Relaxed structures: Pnma Ni2Si(001) on P-3m1 SnSe2(0001)

4 cells of Ni2Si(001) on 6 of SnSe2(0001), with [010] along [11-20]; the film is strained by +3.7% and +1.4% in the plane and −1.6% along its normal. The learned potential PET-MAD placed the film on the substrate, for up to three pairs of terminations. DFT then relaxed up to 6 Å on each side of the interface, with the rest of the substrate held and the rest of the film rigid, and the same atoms of each slab alone.

The interface (64 Ni, 48 Se, 32 Si and 24 Sn atoms), relaxed in r2SCAN+rVV10:
168
Lattice="3.8345 0 0 0 19.9247 0 0 0 50.4" pbc="T T F"
Se 1.925 1.112 6.942
Se 0.008 4.433 6.942
Se 1.925 7.754 6.942
Se 0.008 11.075 6.942
Se 1.925 14.395 6.942
Se 0.008 17.716 6.942
Sn 0.008 0.003 8.51
Sn 1.925 3.324 8.51
Sn 0.008 6.645 8.51
Sn 1.925 9.966 8.51
Sn 0.008 13.286 8.51
Sn 1.925 16.607 8.51
Se 0.005 2.217 10.083
Se 1.922 5.537 10.083
Se 0.005 8.858 10.083
Se 1.922 12.179 10.083
Se 0.005 15.5 10.083
Se 1.922 18.82 10.083
Se 1.917 1.107 13.116
Se 0 4.428 13.116
Se 1.917 7.749 13.116
Se 0 11.069 13.116
Se 1.917 14.39 13.116
Se 0 17.711 13.116
Sn 0 0 14.692
Sn 1.917 3.321 14.692
Sn 0 6.642 14.692
Sn 1.917 9.962 14.692
Sn 0 13.283 14.692
Sn 1.917 16.604 14.692
Se 0 2.214 16.267
Se 1.917 5.535 16.267
Se 0 8.855 16.267
Se 1.917 12.176 16.267
Se 0 15.497 16.267
Se 1.917 18.818 16.267
Se 1.917 1.107 19.337
Se 0 4.428 19.337
Se 1.917 7.749 19.337
Se 0 11.069 19.337
Se 1.917 14.39 19.337
Se 0 17.711 19.337
Sn 0 0 20.912
Sn 1.917 3.321 20.912
Sn 0 6.642 20.912
Sn 1.917 9.962 20.912
Sn 0 13.283 20.912
Sn 1.917 16.604 20.912
Se 0 2.214 22.487
Se 1.917 5.535 22.487
Se 0 8.855 22.487
Se 1.917 12.176 22.487
Se 0 15.497 22.487
Se 1.917 18.818 22.487
Se 1.826 0.893 25.307
Se 0.126 10.851 25.302
Se 0.321 4.499 25.37
Se 1.633 14.458 25.37
Se 2.305 7.679 25.746
Se 3.488 17.645 25.752
Sn 2.21 3.162 26.683
Sn 3.579 13.119 26.684
Sn 3.722 0.049 27.083
Sn 2.065 10.009 27.076
Sn 0.468 6.507 27.251
Sn 1.493 16.464 27.25
Se 2.436 5.254 28.821
Se 3.365 15.214 28.823
Se 0.174 8.428 29.277
Se 1.783 18.389 29.275
Se 0.895 2.252 29.561
Se 1.082 12.216 29.562
Ni 2.94 6.739 30.558
Ni 2.87 16.704 30.555
Ni 2.825 1.755 30.848
Ni 2.986 11.719 30.848
Si 0.943 0.487 31.29
Si 1.002 5.648 31.27
Si 1.033 10.451 31.289
Si 0.974 15.611 31.266
Ni 0.949 8.152 31.488
Ni 1.027 18.113 31.491
Ni 0.957 3.413 31.643
Ni 1.02 13.377 31.644
Ni 2.902 5.071 32.435
Ni 2.917 9.839 32.431
Ni 2.909 15.035 32.434
Ni 2.894 19.8 32.431
Si 2.881 7.603 32.733
Si 2.931 17.564 32.734
Si 2.89 2.82 32.817
Si 2.922 12.784 32.817
Ni 0.987 1.466 33.409
Ni 0.99 11.429 33.409
Ni 0.975 6.461 33.494
Ni 1.003 16.422 33.494
Ni 0.999 3.961 34.04
Ni 0.99 8.924 33.968
Ni 0.979 13.923 34.041
Ni 0.987 18.886 33.969
Si 2.905 0.181 34.676
Si 2.906 5.206 34.704
Si 2.907 10.143 34.675
Si 2.906 15.168 34.703
Ni 2.905 2.462 35.023
Ni 2.904 7.501 34.999
Ni 2.907 12.425 35.024
Ni 2.909 17.463 35
Ni 0.988 0.749 35.844
Ni 0.99 10.712 35.844
Ni 0.99 5.742 35.877
Ni 0.988 15.704 35.877
Si 0.989 3.059 36.181
Si 0.989 8.04 36.181
Si 0.989 13.022 36.181
Si 0.989 18.003 36.181
Ni 2.906 4.269 36.845
Ni 2.906 9.25 36.845
Ni 2.906 14.231 36.845
Ni 2.906 19.212 36.845
Ni 2.905 1.78 37.444
Ni 2.905 6.761 37.444
Ni 2.905 11.742 37.444
Ni 2.905 16.724 37.444
Si 0.989 0.572 38.107
Si 0.989 5.553 38.107
Si 0.989 10.535 38.107
Si 0.989 15.516 38.107
Ni 0.989 3.233 38.447
Ni 0.989 8.214 38.447
Ni 0.989 13.195 38.447
Ni 0.989 18.176 38.447
Ni 2.905 4.948 39.266
Ni 2.905 9.93 39.266
Ni 2.905 14.911 39.266
Ni 2.905 19.892 39.266
Si 2.906 2.656 39.646
Si 2.906 7.637 39.646
Si 2.906 12.618 39.646
Si 2.906 17.599 39.646
Ni 0.988 1.417 40.281
Ni 0.988 6.398 40.281
Ni 0.988 11.379 40.281
Ni 0.988 16.361 40.281
Ni 0.988 3.902 40.824
Ni 0.988 8.883 40.824
Ni 0.988 13.864 40.824
Ni 0.988 18.846 40.824
Si 2.907 0.191 41.5
Si 2.907 5.172 41.5
Si 2.907 10.153 41.5
Si 2.907 15.134 41.5
Ni 2.905 2.402 41.935
Ni 2.905 7.384 41.935
Ni 2.905 12.365 41.935
Ni 2.905 17.346 41.935
Ni 0.988 0.778 42.7
Ni 0.988 5.759 42.7
Ni 0.988 10.741 42.7
Ni 0.988 15.722 42.7
Si 0.986 3.147 43.051
Si 0.986 8.128 43.051
Si 0.986 13.11 43.051
Si 0.986 18.091 43.051
Ni 2.903 4.287 43.514
Ni 2.903 9.268 43.514
Ni 2.903 14.249 43.514
Ni 2.903 19.23 43.514

The strained slab of Pnma Ni2Si(001) alone (64 Ni and 32 Si atoms), relaxed in r2SCAN+rVV10:
96
Lattice="3.8345 0 0 0 19.9247 0 0 0 25.92" pbc="T T F"
Ni 2.906 1.829 6.605
Ni 2.906 6.817 6.591
Ni 2.906 11.794 6.597
Ni 2.906 16.773 6.591
Si 0.989 0.673 7.045
Si 0.989 5.669 7.043
Si 0.989 10.642 7.043
Si 0.989 15.625 7.043
Ni 0.989 3.329 7.421
Ni 0.989 8.306 7.421
Ni 0.99 13.287 7.421
Ni 0.989 18.262 7.42
Ni 2.906 4.952 8.196
Ni 2.906 9.927 8.198
Ni 2.906 14.909 8.198
Ni 2.906 19.883 8.2
Si 2.907 2.734 8.601
Si 2.907 7.706 8.598
Si 2.907 12.689 8.599
Si 2.907 17.663 8.597
Ni 0.99 1.454 9.278
Ni 0.99 6.436 9.282
Ni 0.99 11.416 9.28
Ni 0.99 16.396 9.282
Ni 0.99 3.955 9.843
Ni 0.99 8.936 9.843
Ni 0.99 13.916 9.843
Ni 0.99 18.898 9.842
Si 2.907 0.223 10.469
Si 2.907 5.207 10.47
Si 2.907 10.186 10.47
Si 2.907 15.167 10.47
Ni 2.908 2.497 10.832
Ni 2.908 7.48 10.832
Ni 2.908 12.46 10.832
Ni 2.908 17.442 10.831
Ni 0.99 0.77 11.685
Ni 0.99 5.752 11.686
Ni 0.99 10.733 11.685
Ni 0.99 15.714 11.686
Si 0.991 3.074 11.997
Si 0.991 8.055 11.997
Si 0.991 13.036 11.997
Si 0.991 18.017 11.997
Ni 2.908 4.283 12.661
Ni 2.908 9.264 12.661
Ni 2.908 14.245 12.661
Ni 2.908 19.227 12.661
Ni 2.907 1.794 13.26
Ni 2.907 6.776 13.26
Ni 2.907 11.757 13.26
Ni 2.907 16.738 13.26
Si 0.991 0.587 13.923
Si 0.991 5.568 13.923
Si 0.991 10.549 13.923
Si 0.991 15.53 13.923
Ni 0.991 3.247 14.263
Ni 0.991 8.229 14.263
Ni 0.991 13.21 14.263
Ni 0.991 18.191 14.263
Ni 2.907 4.963 15.082
Ni 2.907 9.944 15.082
Ni 2.907 14.925 15.082
Ni 2.907 19.906 15.082
Si 2.908 2.67 15.462
Si 2.908 7.652 15.462
Si 2.908 12.633 15.462
Si 2.908 17.614 15.462
Ni 0.99 1.432 16.097
Ni 0.99 6.413 16.097
Ni 0.99 11.394 16.097
Ni 0.99 16.375 16.097
Ni 0.99 3.917 16.639
Ni 0.99 8.898 16.639
Ni 0.99 13.879 16.639
Ni 0.99 18.86 16.639
Si 2.909 0.205 17.315
Si 2.909 5.186 17.315
Si 2.909 10.168 17.315
Si 2.909 15.149 17.315
Ni 2.906 2.417 17.751
Ni 2.906 7.398 17.751
Ni 2.906 12.379 17.751
Ni 2.906 17.36 17.751
Ni 0.99 0.793 18.515
Ni 0.99 5.774 18.515
Ni 0.99 10.755 18.515
Ni 0.99 15.736 18.515
Si 0.988 3.162 18.867
Si 0.988 8.143 18.867
Si 0.988 13.124 18.867
Si 0.988 18.105 18.867
Ni 2.905 4.301 19.329
Ni 2.905 9.282 19.329
Ni 2.905 14.264 19.329
Ni 2.905 19.245 19.329

The interface (64 Ni, 48 Se, 32 Si and 24 Sn atoms), relaxed in r2SCAN+rVV10:
168
Lattice="3.8345 0 0 0 19.9247 0 0 0 50.4" pbc="T T F"
Se 1.925 1.112 6.936
Se 0.008 4.433 6.936
Se 1.925 7.754 6.936
Se 0.008 11.075 6.936
Se 1.925 14.395 6.936
Se 0.008 17.716 6.936
Sn 0.008 0.003 8.504
Sn 1.925 3.324 8.504
Sn 0.008 6.645 8.504
Sn 1.925 9.966 8.504
Sn 0.008 13.286 8.504
Sn 1.925 16.607 8.504
Se 0.005 2.217 10.077
Se 1.922 5.537 10.077
Se 0.005 8.858 10.077
Se 1.922 12.179 10.077
Se 0.005 15.5 10.077
Se 1.922 18.82 10.077
Se 1.917 1.107 13.11
Se 0 4.428 13.11
Se 1.917 7.749 13.11
Se 0 11.069 13.11
Se 1.917 14.39 13.11
Se 0 17.711 13.11
Sn 0 0 14.686
Sn 1.917 3.321 14.686
Sn 0 6.642 14.686
Sn 1.917 9.962 14.686
Sn 0 13.283 14.686
Sn 1.917 16.604 14.686
Se 0 2.214 16.261
Se 1.917 5.535 16.261
Se 0 8.855 16.261
Se 1.917 12.176 16.261
Se 0 15.497 16.261
Se 1.917 18.818 16.261
Se 1.917 1.107 19.33
Se 0 4.428 19.33
Se 1.917 7.749 19.33
Se 0 11.069 19.33
Se 1.917 14.39 19.33
Se 0 17.711 19.33
Sn 0 0 20.906
Sn 1.917 3.321 20.906
Sn 0 6.642 20.906
Sn 1.917 9.962 20.906
Sn 0 13.283 20.906
Sn 1.917 16.604 20.906
Se 0 2.214 22.481
Se 1.917 5.535 22.481
Se 0 8.855 22.481
Se 1.917 12.176 22.481
Se 0 15.497 22.481
Se 1.917 18.818 22.481
Se 1.756 1.013 25.152
Se 0.179 10.975 25.152
Se 0.21 4.585 25.583
Se 1.727 14.549 25.583
Se 2.262 7.691 25.798
Se 3.512 17.654 25.797
Sn 2.09 3.153 26.834
Sn 3.682 13.117 26.833
Sn 3.667 0.187 26.882
Sn 2.103 10.149 26.882
Sn 0.35 6.651 27.382
Sn 1.59 16.615 27.382
Se 2.373 5.363 29.013
Se 3.405 15.327 29.012
Se 0.711 8.644 29.542
Se 1.237 18.607 29.541
Se 0.283 2.384 29.684
Se 1.662 12.349 29.684
Ni 2.658 8.894 30.826
Ni 3.124 18.856 30.826
Ni 2.924 4.017 30.87
Ni 2.862 13.978 30.87
Si 2.973 1.119 31.219
Si 2.654 6.287 31.151
Si 2.809 11.082 31.218
Si 3.129 16.249 31.15
Ni 0.724 7.468 31.653
Ni 1.224 17.43 31.652
Ni 1.149 2.434 31.859
Ni 0.799 12.396 31.859
Ni 1.026 5.017 32.381
Ni 0.911 9.94 32.421
Ni 0.924 14.979 32.38
Ni 1.037 19.903 32.421
Si 2.922 3.715 33.056
Si 2.837 8.694 33.067
Si 2.862 13.677 33.056
Si 2.946 18.656 33.067
Ni 2.94 1.421 33.429
Ni 2.923 6.393 33.407
Ni 2.844 11.383 33.429
Ni 2.861 16.355 33.407
Ni 0.996 3.157 34.232
Ni 0.947 8.068 34.21
Ni 0.954 13.12 34.232
Ni 1.002 18.03 34.21
Si 1.011 0.856 34.583
Si 0.998 5.794 34.576
Si 0.938 10.818 34.583
Si 0.951 15.756 34.576
Ni 2.913 4.592 35.225
Ni 2.861 9.561 35.223
Ni 2.872 14.555 35.225
Ni 2.923 19.523 35.223
Ni 2.89 2.108 35.834
Ni 2.888 7.079 35.832
Ni 2.894 12.07 35.834
Ni 2.896 17.041 35.832
Si 0.975 3.31 36.489
Si 0.975 8.291 36.489
Si 0.975 13.272 36.489
Si 0.975 18.253 36.489
Ni 0.975 0.649 36.832
Ni 0.975 5.63 36.832
Ni 0.975 10.611 36.832
Ni 0.975 15.592 36.832
Ni 2.891 3.948 37.665
Ni 2.891 8.929 37.665
Ni 2.891 13.91 37.665
Ni 2.891 18.891 37.665
Si 2.891 1.286 38.006
Si 2.891 6.267 38.006
Si 2.891 11.248 38.006
Si 2.891 16.229 38.006
Ni 0.974 2.495 38.67
Ni 0.974 7.476 38.67
Ni 0.974 12.457 38.67
Ni 0.974 17.439 38.67
Ni 0.975 0.006 39.224
Ni 0.975 4.987 39.224
Ni 0.975 9.968 39.224
Ni 0.975 14.949 39.224
Si 2.893 3.811 39.958
Si 2.893 8.792 39.958
Si 2.893 13.773 39.958
Si 2.893 18.754 39.958
Ni 2.893 1.463 40.252
Ni 2.893 6.444 40.252
Ni 2.893 11.425 40.252
Ni 2.893 16.407 40.252
Ni 0.974 3.197 41.063
Ni 0.974 8.178 41.063
Ni 0.974 13.16 41.063
Ni 0.974 18.141 41.063
Si 0.976 0.839 41.373
Si 0.976 5.82 41.373
Si 0.976 10.802 41.373
Si 0.976 15.783 41.373
Ni 2.892 4.607 42.25
Ni 2.892 9.589 42.25
Ni 2.892 14.57 42.25
Ni 2.892 19.551 42.25
Ni 2.892 2.169 42.63
Ni 2.892 7.15 42.63
Ni 2.892 12.132 42.63
Ni 2.892 17.113 42.63
Si 0.976 3.378 43.321
Si 0.976 8.359 43.321
Si 0.976 13.341 43.321
Si 0.976 18.322 43.321
Ni 0.975 0.786 43.515
Ni 0.975 5.767 43.515
Ni 0.975 10.748 43.515
Ni 0.975 15.729 43.515

The strained slab of Pnma Ni2Si(001) alone (64 Ni and 32 Si atoms), relaxed in r2SCAN+rVV10:
96
Lattice="3.8345 0 0 0 19.9247 0 0 0 25.6" pbc="T T F"
Ni 2.893 3.873 6.516
Ni 2.894 8.854 6.516
Ni 2.894 13.835 6.516
Ni 2.893 18.816 6.516
Si 2.893 1.245 6.736
Si 2.894 6.226 6.736
Si 2.893 11.207 6.736
Si 2.893 16.188 6.736
Ni 0.976 2.456 7.385
Ni 0.976 7.437 7.385
Ni 0.976 12.418 7.385
Ni 0.976 17.399 7.385
Ni 0.976 0.018 7.805
Ni 0.976 4.999 7.805
Ni 0.976 9.98 7.805
Ni 0.976 14.961 7.805
Si 2.894 3.725 8.657
Si 2.894 8.707 8.657
Si 2.893 13.688 8.657
Si 2.893 18.669 8.657
Ni 2.893 1.398 8.991
Ni 2.894 6.38 8.991
Ni 2.894 11.361 8.991
Ni 2.894 16.342 8.991
Ni 0.976 3.102 9.78
Ni 0.976 8.084 9.78
Ni 0.976 13.065 9.78
Ni 0.976 18.046 9.78
Si 0.976 0.782 10.102
Si 0.976 5.764 10.102
Si 0.976 10.745 10.102
Si 0.976 15.726 10.102
Ni 2.894 4.57 10.795
Ni 2.894 9.551 10.795
Ni 2.893 14.532 10.795
Ni 2.893 19.513 10.795
Ni 2.893 2.084 11.394
Ni 2.893 7.066 11.394
Ni 2.893 12.047 11.394
Ni 2.893 17.028 11.394
Si 0.976 3.286 12.042
Si 0.976 8.267 12.042
Si 0.976 13.248 12.042
Si 0.976 18.23 12.042
Ni 0.976 0.625 12.386
Ni 0.976 5.606 12.386
Ni 0.976 10.587 12.386
Ni 0.976 15.568 12.386
Ni 2.893 3.924 13.219
Ni 2.893 8.905 13.219
Ni 2.893 13.886 13.219
Ni 2.893 18.867 13.219
Si 2.892 1.262 13.56
Si 2.892 6.243 13.56
Si 2.892 11.224 13.56
Si 2.892 16.205 13.56
Ni 0.975 2.471 14.223
Ni 0.975 7.452 14.223
Ni 0.975 12.434 14.223
Ni 0.975 17.415 14.223
Ni 0.976 4.963 14.778
Ni 0.976 9.944 14.778
Ni 0.976 14.925 14.778
Ni 0.976 19.907 14.778
Si 2.894 3.787 15.512
Si 2.894 8.768 15.512
Si 2.894 13.749 15.512
Si 2.894 18.73 15.512
Ni 2.894 1.439 15.806
Ni 2.894 6.42 15.806
Ni 2.894 11.402 15.806
Ni 2.894 16.383 15.806
Ni 0.976 3.173 16.617
Ni 0.976 8.155 16.617
Ni 0.976 13.136 16.617
Ni 0.976 18.117 16.617
Si 0.978 0.815 16.927
Si 0.978 5.796 16.927
Si 0.978 10.778 16.927
Si 0.978 15.759 16.927
Ni 2.893 4.583 17.804
Ni 2.893 9.565 17.804
Ni 2.893 14.546 17.804
Ni 2.893 19.527 17.804
Ni 2.893 2.145 18.184
Ni 2.893 7.127 18.184
Ni 2.893 12.108 18.184
Ni 2.893 17.089 18.184
Si 0.977 3.354 18.875
Si 0.977 8.335 18.875
Si 0.977 13.317 18.875
Si 0.977 18.298 18.875
Ni 0.977 0.762 19.069
Ni 0.977 5.743 19.069
Ni 0.977 10.724 19.069
Ni 0.977 15.705 19.069

The interface (64 Ni, 48 Se, 32 Si and 24 Sn atoms), relaxed in r2SCAN+rVV10:
168
Lattice="3.8345 0 0 0 19.9247 0 0 0 50.4" pbc="T T F"
Se 1.925 1.112 6.905
Se 0.008 4.433 6.905
Se 1.925 7.754 6.905
Se 0.008 11.075 6.905
Se 1.925 14.395 6.905
Se 0.008 17.716 6.905
Sn 0.008 0.003 8.473
Sn 1.925 3.324 8.473
Sn 0.008 6.645 8.473
Sn 1.925 9.966 8.473
Sn 0.008 13.286 8.473
Sn 1.925 16.607 8.473
Se 0.005 2.217 10.046
Se 1.922 5.537 10.046
Se 0.005 8.858 10.046
Se 1.922 12.179 10.046
Se 0.005 15.5 10.046
Se 1.922 18.82 10.046
Se 1.917 1.107 13.079
Se 0 4.428 13.079
Se 1.917 7.749 13.079
Se 0 11.069 13.079
Se 1.917 14.39 13.079
Se 0 17.711 13.079
Sn 0 0 14.655
Sn 1.917 3.321 14.655
Sn 0 6.642 14.655
Sn 1.917 9.962 14.655
Sn 0 13.283 14.655
Sn 1.917 16.604 14.655
Se 0 2.214 16.23
Se 1.917 5.535 16.23
Se 0 8.855 16.23
Se 1.917 12.176 16.23
Se 0 15.497 16.23
Se 1.917 18.818 16.23
Se 1.917 1.107 19.3
Se 0 4.428 19.3
Se 1.917 7.749 19.3
Se 0 11.069 19.3
Se 1.917 14.39 19.3
Se 0 17.711 19.3
Sn 0 0 20.875
Sn 1.917 3.321 20.875
Sn 0 6.642 20.875
Sn 1.917 9.962 20.875
Sn 0 13.283 20.875
Sn 1.917 16.604 20.875
Se 0 2.214 22.451
Se 1.917 5.535 22.451
Se 0 8.855 22.451
Se 1.917 12.176 22.451
Se 0 15.497 22.451
Se 1.917 18.818 22.451
Se 1.832 7.67 25.111
Se 0.031 17.633 25.104
Se 2.01 1.161 25.408
Se 3.689 11.123 25.411
Se 0.113 4.393 25.533
Se 1.75 14.357 25.533
Sn 3.789 6.723 26.817
Sn 1.77 9.799 26.76
Sn 1.907 16.689 26.813
Sn 0.094 19.759 26.756
Sn 2.027 3.277 27.111
Sn 3.67 13.243 27.11
Se 1.702 5.819 29.108
Se 0.154 15.784 29.106
Se 0.315 1.904 29.167
Se 1.538 11.87 29.169
Se 3.663 8.925 29.676
Se 2.022 18.888 29.677
Si 1.294 7.501 30.699
Si 0.554 17.466 30.7
Si 0.915 3.045 30.999
Si 0.928 13.009 31
Ni 0.99 0.538 31.124
Ni 0.856 10.502 31.123
Ni 1.01 5.243 31.304
Ni 0.833 15.207 31.305
Ni 2.858 8.636 31.867
Ni 2.824 18.601 31.868
Ni 2.849 3.624 32.09
Ni 2.828 13.588 32.091
Si 2.885 0.958 32.369
Si 2.932 5.888 32.4
Si 2.793 10.918 32.369
Si 2.746 15.852 32.399
Ni 0.998 7.142 32.944
Ni 0.846 17.105 32.945
Ni 0.947 2.139 33.06
Ni 0.897 12.101 33.059
Ni 0.923 9.63 33.542
Ni 0.92 19.592 33.543
Ni 0.939 4.63 33.704
Ni 0.904 14.592 33.704
Si 2.851 8.399 34.175
Si 2.826 18.361 34.175
Si 2.853 3.373 34.333
Si 2.825 13.335 34.333
Ni 2.832 1.078 34.614
Ni 2.862 6.124 34.621
Ni 2.844 11.04 34.614
Ni 2.814 16.086 34.62
Ni 0.927 7.867 35.407
Ni 0.915 17.829 35.408
Ni 0.927 2.789 35.479
Ni 0.916 12.751 35.479
Si 0.916 0.494 35.762
Si 0.934 5.588 35.81
Si 0.926 10.456 35.762
Si 0.908 15.55 35.81
Ni 2.838 4.292 36.443
Ni 2.838 9.273 36.443
Ni 2.838 14.254 36.443
Ni 2.838 19.235 36.443
Ni 2.839 1.799 37.037
Ni 2.839 6.781 37.037
Ni 2.839 11.762 37.037
Ni 2.839 16.743 37.037
Si 0.921 3.008 37.702
Si 0.921 7.989 37.702
Si 0.921 12.97 37.702
Si 0.921 17.951 37.702
Ni 0.92 0.346 38.045
Ni 0.92 5.328 38.045
Ni 0.92 10.309 38.045
Ni 0.92 15.29 38.045
Ni 2.837 3.617 38.87
Ni 2.837 8.598 38.87
Ni 2.837 13.58 38.87
Ni 2.837 18.561 38.87
Si 2.837 0.941 39.179
Si 2.837 5.922 39.179
Si 2.837 10.903 39.179
Si 2.837 15.884 39.179
Ni 0.918 2.198 39.889
Ni 0.918 7.18 39.889
Ni 0.918 12.161 39.889
Ni 0.918 17.142 39.889
Ni 0.918 4.683 40.483
Ni 0.918 9.664 40.483
Ni 0.918 14.645 40.483
Ni 0.918 19.627 40.483
Si 2.837 3.421 41.122
Si 2.837 8.402 41.122
Si 2.837 13.383 41.122
Si 2.837 18.364 41.122
Ni 2.836 1.153 41.37
Ni 2.836 6.134 41.37
Ni 2.836 11.115 41.37
Ni 2.836 16.096 41.37
Ni 0.92 2.913 42.356
Ni 0.92 7.894 42.356
Ni 0.92 12.875 42.356
Ni 0.92 17.856 42.356
Si 0.92 0.625 42.825
Si 0.92 5.606 42.825
Si 0.92 10.587 42.825
Si 0.92 15.569 42.825
Ni 2.837 4.353 43.143
Ni 2.837 9.334 43.143
Ni 2.837 14.316 43.143
Ni 2.837 19.297 43.143
Ni 2.836 1.887 43.566
Ni 2.836 6.868 43.566
Ni 2.836 11.849 43.566
Ni 2.836 16.83 43.566

The strained slab of Pnma Ni2Si(001) alone (64 Ni and 32 Si atoms), relaxed in r2SCAN+rVV10:
96
Lattice="3.8345 0 0 0 19.9247 0 0 0 25.92" pbc="T T F"
Si 0.917 7.621 6.62
Si 0.918 2.869 6.652
Si 0.919 17.987 6.683
Si 0.92 13.331 6.826
Ni 0.92 15.592 6.92
Ni 0.919 0.406 6.984
Ni 0.918 5.239 6.975
Ni 0.917 9.902 7.04
Ni 2.836 3.63 7.718
Ni 2.835 8.386 7.699
Ni 2.837 13.998 7.726
Ni 2.837 18.743 7.75
Si 2.836 1.128 7.94
Si 2.837 16.274 7.893
Si 2.835 5.934 7.975
Si 2.834 10.698 8.01
Ni 0.916 11.997 8.593
Ni 0.919 2.128 8.817
Ni 0.918 7.038 8.829
Ni 0.92 17.125 8.841
Ni 0.92 14.555 9.282
Ni 0.919 4.562 9.357
Ni 0.919 9.531 9.422
Ni 0.919 19.558 9.365
Si 2.837 13.334 9.915
Si 2.836 3.335 9.983
Si 2.836 8.29 9.989
Si 2.837 18.29 9.99
Ni 2.837 15.954 10.229
Ni 2.836 1.036 10.266
Ni 2.836 5.993 10.279
Ni 2.836 11.049 10.268
Ni 0.919 12.763 11.109
Ni 0.919 2.792 11.188
Ni 0.919 7.755 11.194
Ni 0.919 17.727 11.191
Si 0.919 0.517 11.488
Si 0.919 5.484 11.484
Si 0.919 10.507 11.501
Si 0.919 15.434 11.458
Ni 2.836 4.244 12.141
Ni 2.836 9.225 12.141
Ni 2.836 14.206 12.141
Ni 2.836 19.187 12.141
Ni 2.837 1.751 12.734
Ni 2.837 6.732 12.734
Ni 2.837 11.713 12.734
Ni 2.837 16.695 12.734
Si 0.919 2.959 13.399
Si 0.919 7.94 13.399
Si 0.919 12.922 13.399
Si 0.919 17.903 13.399
Ni 0.918 0.298 13.743
Ni 0.918 5.279 13.743
Ni 0.918 10.26 13.743
Ni 0.918 15.242 13.743
Ni 2.835 3.569 14.568
Ni 2.835 8.55 14.568
Ni 2.835 13.531 14.568
Ni 2.835 18.512 14.568
Si 2.835 0.892 14.877
Si 2.835 5.874 14.877
Si 2.835 10.855 14.877
Si 2.835 15.836 14.877
Ni 0.916 2.15 15.586
Ni 0.916 7.131 15.586
Ni 0.916 12.112 15.586
Ni 0.916 17.093 15.586
Ni 0.917 4.635 16.181
Ni 0.917 9.616 16.181
Ni 0.917 14.597 16.181
Ni 0.917 19.578 16.181
Si 2.835 3.372 16.819
Si 2.835 8.354 16.819
Si 2.835 13.335 16.819
Si 2.835 18.316 16.819
Ni 2.834 1.104 17.067
Ni 2.834 6.086 17.067
Ni 2.834 11.067 17.067
Ni 2.834 16.048 17.067
Ni 0.918 2.864 18.053
Ni 0.918 7.845 18.053
Ni 0.918 12.826 18.053
Ni 0.918 17.808 18.053
Si 0.918 0.577 18.523
Si 0.918 5.558 18.523
Si 0.918 10.539 18.523
Si 0.918 15.52 18.523
Ni 2.835 4.305 18.841
Ni 2.835 9.286 18.841
Ni 2.835 14.267 18.841
Ni 2.835 19.248 18.841
Ni 2.834 1.838 19.263
Ni 2.834 6.819 19.263
Ni 2.834 11.8 19.263
Ni 2.834 16.782 19.263
